Relaxed surfaces of AlBO3 (C2/c)

Miller indices refer to the conventional cell with roughly a = 8.5 Å, b = 8.0 Å, c = 4.5 Å, beta = 101.5°. A slab's termination, or an adsorbate's site, needn't be the most stable one. Unless it was free, the lattice is the bulk crystal's, which may come from another functional.

A (100) slab (12 Al, 12 B and 36 O atoms), relaxed in r2SCAN:
60
Lattice="4.5374 0 0 0 7.9656 0 0 0 25.4577" pbc="T T F"
O 1.329 0.469 7.009
O 3.598 7.496 7.009
B 4.461 0.631 7.129
B 2.193 7.335 7.129
O 3.94 1.81 7.505
O 1.671 6.156 7.505
O 1.814 3.238 7.711
O 4.082 4.728 7.711
Al 0.248 3.246 8.472
Al 2.517 4.719 8.472
Al 2.507 1.885 8.707
Al 0.238 6.08 8.707
O 0.935 1.787 9.543
O 3.204 6.179 9.543
O 3.415 0.525 9.732
O 3.312 3.244 9.658
O 1.044 4.721 9.658
O 1.146 7.44 9.732
B 0.352 0.663 10.181
B 2.621 7.302 10.181
B 3.303 3.304 11.132
B 1.034 4.662 11.132
O 0.229 3.467 11.552
O 2.497 4.498 11.552
O 0.397 0.706 11.702
O 2.658 2.148 11.722
O 0.39 5.817 11.722
O 2.666 7.259 11.702
Al 3.403 0.802 12.729
Al 1.134 2.331 12.729
Al 3.403 5.635 12.729
Al 1.134 7.164 12.729
O 4.148 2.148 13.736
O 1.879 5.817 13.736
O 1.871 0.706 13.756
O 4.14 7.259 13.756
O 2.04 3.467 13.905
O 4.309 4.498 13.905
B 3.503 3.304 14.326
B 1.235 4.662 14.326
B 1.917 0.663 15.277
B 4.185 7.302 15.277
O 3.391 0.525 15.726
O 1.122 7.44 15.726
O 3.494 3.244 15.8
O 1.225 4.721 15.8
O 1.334 1.787 15.914
O 3.603 6.179 15.914
Al 4.299 1.885 16.75
Al 2.03 6.08 16.75
Al 2.021 3.246 16.986
Al 4.289 4.719 16.986
O 0.455 3.238 17.747
O 2.724 4.728 17.747
O 2.866 1.81 17.953
O 0.597 6.156 17.953
B 2.345 0.631 18.329
B 0.076 7.335 18.329
O 0.94 0.469 18.449
O 3.208 7.496 18.449

A (30-1) slab (32 Al, 32 B and 96 O atoms), relaxed in r2SCAN:
160
Lattice="7.9656 0 0 0 14.4724 0 0 0 23.4746" pbc="T T F"
O 7.42 4.027 6.388
O 4.528 11.263 6.388
O 1.891 0.55 6.824
O 2.092 7.786 6.824
O 4.852 0.497 6.918
O 1.765 3.925 6.91
B 0.558 4.621 6.88
O 7.096 7.733 6.918
O 2.217 11.161 6.91
B 3.425 11.857 6.88
O 4.452 3.645 7.043
O 7.497 10.882 7.043
B 0.8 0.05 7.426
Al 1.471 2.195 7.421
B 3.183 7.286 7.426
Al 2.512 9.431 7.421
O 7.797 1.082 7.46
Al 6.064 4.112 7.482
O 0.459 5.844 7.5
B 7.207 6.537 7.471
O 4.151 8.319 7.46
Al 5.884 11.348 7.482
O 3.524 13.08 7.5
B 4.742 13.773 7.471
Al 4.631 1.922 7.837
Al 7.317 9.158 7.837
O 6.105 5.843 8.039
O 5.843 13.08 8.039
Al 3.159 4.271 8.218
O 3.408 6.136 8.179
Al 0.824 11.507 8.218
O 0.575 13.373 8.179
O 6.196 2.549 8.351
O 5.753 9.785 8.351
O 2.981 2.395 8.476
O 1.001 9.631 8.476
B 7.323 1.773 8.664
B 4.625 9.009 8.664
O 0.461 2.731 8.866
O 3.522 9.967 8.866
Al 4.933 6.127 9.526
Al 7.016 13.363 9.526
O 4.461 1.021 9.575
O 4.553 4.36 9.606
O 1.853 4.5 9.578
O 7.487 8.258 9.575
O 7.396 11.596 9.606
O 2.13 11.736 9.578
O 7.198 0.788 9.761
B 3.205 1.67 9.795
O 4.751 8.024 9.761
B 0.778 8.906 9.795
O 2.094 0.725 9.853
B 0.671 3.7 9.937
O 1.888 7.961 9.853
B 3.311 10.936 9.937
O 7.599 4.659 10.107
Al 1.657 6.179 10.105
O 4.349 11.895 10.107
Al 2.326 13.415 10.105
O 3.366 2.689 10.888
B 4.606 3.572 10.851
O 6.142 6.321 10.904
O 0.617 9.925 10.888
B 7.343 10.808 10.851
O 5.807 13.557 10.904
Al 5.645 0.933 11.002
O 3.243 6.264 10.991
Al 6.303 8.169 11.002
O 0.739 13.5 10.991
Al 0.772 0.865 11.146
O 5.812 2.772 11.063
Al 3.211 8.101 11.146
O 6.136 10.008 11.063
O 0.74 2.767 11.196
B 7.309 5.506 11.208
O 3.243 10.003 11.196
B 4.64 12.742 11.208
O 0.486 6.442 11.442
O 3.497 13.679 11.442
O 4.469 4.514 12.033
O 7.48 11.75 12.033
O 7.225 0.954 12.279
Al 7.194 2.856 12.328
B 3.326 5.451 12.266
O 4.723 8.19 12.279
Al 4.755 10.092 12.328
B 0.657 12.687 12.266
O 2.153 0.949 12.412
O 1.829 8.185 12.412
Al 2.32 2.787 12.473
O 7.226 4.692 12.484
Al 1.663 10.023 12.473
O 4.722 11.929 12.484
B 3.36 0.149 12.624
O 4.599 1.031 12.586
O 2.159 4.635 12.57
B 0.623 7.385 12.624
O 7.349 8.267 12.586
O 1.824 11.872 12.57
Al 5.64 4.777 13.37
O 3.616 6.298 13.368
Al 6.309 12.014 13.37
O 0.367 13.534 13.368
B 7.294 0.021 13.538
B 4.654 7.257 13.538
O 5.871 2.996 13.621
O 6.077 10.232 13.621
B 4.76 2.051 13.679
O 0.768 2.932 13.714
B 7.188 9.287 13.679
O 3.215 10.169 13.714
O 3.505 2.699 13.899
Al 0.95 4.83 13.949
O 5.836 6.456 13.897
O 0.57 6.597 13.869
O 0.478 9.935 13.899
Al 3.033 12.066 13.949
O 6.112 13.693 13.897
O 3.413 13.833 13.869
O 7.505 0.989 14.609
O 4.444 8.225 14.609
B 0.643 1.948 14.811
B 3.34 9.184 14.811
O 4.984 1.326 14.999
O 6.964 8.562 14.999
O 1.77 1.171 15.124
O 2.213 8.407 15.124
O 7.391 4.82 15.296
Al 7.142 6.686 15.256
O 4.558 12.056 15.296
Al 4.807 13.922 15.256
O 2.122 5.113 15.435
O 1.86 12.349 15.435
Al 3.335 1.799 15.637
Al 0.648 9.035 15.637
O 0.169 2.638 16.015
B 7.166 3.67 16.049
B 3.224 4.42 16.004
O 4.442 5.113 15.975
Al 2.082 6.844 15.992
O 3.814 9.874 16.015
B 4.783 10.906 16.049
B 0.759 11.656 16.004
O 7.507 12.349 15.975
Al 1.901 14.081 15.992
Al 6.494 1.526 16.054
Al 5.454 8.762 16.054
O 3.514 0.075 16.432
O 0.469 7.311 16.432
O 3.114 3.224 16.557
B 4.541 6.336 16.594
O 5.748 7.032 16.564
O 0.869 10.46 16.557
B 7.408 13.572 16.594
O 6.2 14.268 16.564
O 6.075 3.171 16.651
O 5.874 10.407 16.651
O 3.438 6.93 17.087
O 0.545 14.166 17.087

A (20-1) slab (16 Al, 16 B and 48 O atoms), relaxed in r2SCAN:
80
Lattice="6.8155 0 0 -2.1606 6.4639 0 0 0 26.8444" pbc="T T F"
O 3.316 0.111 6.726
O -0.392 3.959 6.753
B 4.46 0.64 7.208
B 0.748 3.402 7.236
O 0.721 1.973 7.422
O 4.306 2.031 7.366
Al 2.317 1.231 7.65
O 1.821 4.066 7.66
O 3.348 6.455 7.84
Al -1.127 4.708 8.069
O 4.195 4.041 8.621
O -0.821 6.392 8.615
B 4.195 2.607 8.687
Al 2.64 4.949 8.947
Al -0.128 1.016 8.955
O 2.862 2.163 9.113
O 5.241 2.035 9.593
O -0.177 4.363 9.557
O 1.38 6.158 9.63
B 0.04 5.731 9.876
O 0.827 2.017 10.26
O 3.893 6.138 10.311
B 2.198 2.453 10.381
O 2.21 3.903 10.675
Al 4.571 0.623 10.861
Al -0.474 3.152 10.888
O -0.639 6.08 11.125
O 4.807 4.098 11.349
O 3.128 1.748 11.394
B 4.778 5.537 11.377
B 1.803 4.429 12.031
O 5.635 1.739 12.059
O 1.786 5.867 12.09
O 0.416 3.963 12.383
Al 2.438 0.323 12.611
Al 4.229 2.841 12.563
O 4.335 6.057 12.754
O 1.076 1.488 13.039
B -0.288 1.049 13.094
O 2.74 3.818 13.058
B -0.216 4.222 13.75
O 3.572 1.453 13.786
O 5.236 3.783 13.805
O -0.184 5.677 14.09
Al 3.873 4.947 14.234
Al 2.083 2.429 14.282
O 5.896 1.308 14.461
B 4.509 0.841 14.813
O 0.677 3.532 14.786
O 2.365 5.868 14.755
O 1.505 1.173 15.495
O 3.184 3.523 15.45
B -0.627 6.197 15.468
O 4.79 5.654 15.719
Al -0.03 2.118 15.956
Al 1.741 4.647 15.984
O 4.102 1.367 16.169
B 4.113 2.818 16.464
O 0.258 5.597 16.533
O 5.485 3.253 16.584
B 4.111 6.004 16.968
O 2.771 5.577 17.214
O 6.489 0.908 17.288
O 1.071 3.236 17.251
O 3.449 3.107 17.731
Al 3.672 0.322 17.898
Al -0.376 4.255 17.89
O 2.117 1.23 18.223
B 2.116 2.664 18.157
O 4.973 5.343 18.229
Al 0.623 0.562 18.776
O 0.803 5.279 19.005
O 4.491 1.205 19.184
Al 3.995 4.039 19.195
O 5.591 3.298 19.423
O 2.006 3.24 19.478
B 5.563 1.868 19.608
B 1.851 4.631 19.637
O -0.112 1.311 20.091
O 2.996 5.16 20.118

A (11-1) slab (12 Al, 12 B and 36 O atoms), relaxed in r2SCAN:
60
Lattice="5.8123 0 0 -0.3273 6.8076 0 0 0 26.119" pbc="T T F"
O 3.439 4.639 6.955
B 4.696 4.337 7.448
O -0.043 5.306 7.481
O 4.957 3.116 7.956
Al 2.139 4.987 8.027
O 1.877 6.7 8.411
Al 0.027 6.662 8.641
O 4.51 0.598 8.904
O 1.255 3.94 9.315
B 3.014 6.664 9.419
Al 4.822 2.28 9.466
O 3.35 5.266 9.493
O 0.871 1.649 9.612
B 1.787 2.674 9.608
O 3.089 2.725 9.973
O 0.191 5.909 10.26
B 0.576 4.584 10.547
O 2.873 0.295 10.793
O 5.279 3.638 10.827
Al 3.42 4.325 11.018
Al 1.063 0.486 11.348
O 5.033 1.101 11.467
O 1.58 4.624 11.637
B 3.891 0.239 11.873
O 3.963 5.672 12.099
O 1.464 2.091 12.178
Al 5.495 2.545 12.456
O 3.65 3.168 12.631
B 1.18 5.053 13.04
O 0.54 6.391 12.986
O 3.228 0.839 13.133
B 2.588 2.176 13.079
O 0.118 4.061 13.488
Al 4.086 4.684 13.663
O 2.304 5.139 13.941
O 5.618 1.557 14.02
B 0.205 0.183 14.246
O 2.188 2.605 14.482
O 4.548 6.128 14.652
Al 2.705 6.744 14.771
Al 0.348 2.905 15.101
O 1.222 0.127 15.326
O 4.301 3.591 15.292
B 3.193 2.645 15.572
O 3.577 1.32 15.859
O 0.68 4.505 16.146
B 1.981 4.555 16.511
O 2.897 5.58 16.507
O 0.419 1.964 16.626
B 0.755 0.565 16.7
Al 4.758 4.949 16.653
O 2.513 3.29 16.804
O 5.07 6.631 17.215
Al 3.741 0.567 17.478
O 1.891 0.53 17.708
Al 1.629 2.242 18.092
O 4.623 4.113 18.163
O 3.811 1.923 18.638
B 4.885 2.892 18.671
O 0.329 2.59 19.164
